Relaxed point defects in Ti2Mo2C3 (C2/m)

Each is one defect in a periodic cell, named by the atoms that it adds and removes. Nearby atoms may have rearranged, and its site needn't be the most stable one. Unless it was free, the lattice is the bulk crystal's, which may come from another functional.

N in place of one C atom (C29Mo20NTi20), relaxed in r2SCAN:
70
Lattice="-3.9902 7.6135 -5.1631 -3.9902 -7.6135 -5.1631 -10.0712 0 0.0068" pbc="T T T"
Ti -14.403 0.002 -9.68
C -10.742 0.002 -9.059
C -15.794 -1.519 -9.047
C -15.793 1.523 -9.047
Mo -12.049 -1.519 -8.45
Mo -7.009 0.002 -8.414
Mo -12.049 1.523 -8.45
Mo -15.013 -4.569 -7.031
Mo -9.979 -3.048 -7.032
Mo -15.014 -1.521 -7.026
Mo -9.976 0.002 -7.034
Mo -15.014 1.524 -7.026
Mo -9.98 3.052 -7.032
Mo -15.013 4.573 -7.03
C -11.287 -4.57 -6.425
C -6.244 -3.045 -6.429
C -11.28 -1.522 -6.428
C -6.251 0.002 -6.427
C -11.281 1.526 -6.428
C -6.244 3.049 -6.429
C -11.287 4.574 -6.425
Ti -12.677 -6.105 -5.789
Ti -7.628 -4.571 -5.798
Ti -12.666 -3.048 -5.795
Ti -7.633 -1.524 -5.793
Ti -12.663 0.002 -5.791
Ti -7.633 1.528 -5.792
Ti -12.666 3.052 -5.795
Ti -7.628 4.574 -5.798
Ti -12.677 6.109 -5.789
N -14.058 -7.612 -5.154
C -9.022 -6.09 -5.158
C -14.058 -4.579 -5.155
C -9.022 -3.047 -5.159
C -14.058 -1.524 -5.155
C -9.022 0.002 -5.158
C -14.058 1.528 -5.155
C -9.022 3.052 -5.159
C -14.058 4.583 -5.155
C -9.022 6.094 -5.158
Ti -5.368 -6.105 -4.528
Ti -10.416 -4.571 -4.519
Ti -5.379 -3.049 -4.522
Ti -10.411 -1.524 -4.524
Ti -5.381 0.002 -4.526
Ti -10.411 1.528 -4.524
Ti -5.378 3.053 -4.522
Ti -10.416 4.575 -4.519
Ti -5.368 6.109 -4.528
C -6.758 -4.57 -3.892
C -11.8 -3.045 -3.888
C -6.764 -1.522 -3.889
C -11.793 0.002 -3.889
C -6.764 1.526 -3.889
C -11.8 3.049 -3.888
C -6.758 4.574 -3.892
Mo -3.031 -4.568 -3.286
Mo -8.066 -3.047 -3.285
Mo -3.031 -1.52 -3.291
Mo -8.069 0.002 -3.283
Mo -3.031 1.525 -3.291
Mo -8.065 3.052 -3.284
Mo -3.031 4.573 -3.286
Mo -5.996 -1.519 -1.868
Mo -11.034 0.002 -1.903
Mo -5.996 1.523 -1.867
C -2.251 -1.519 -1.27
C -7.302 0.002 -1.258
C -2.25 1.523 -1.27
Ti -3.641 0.002 -0.638
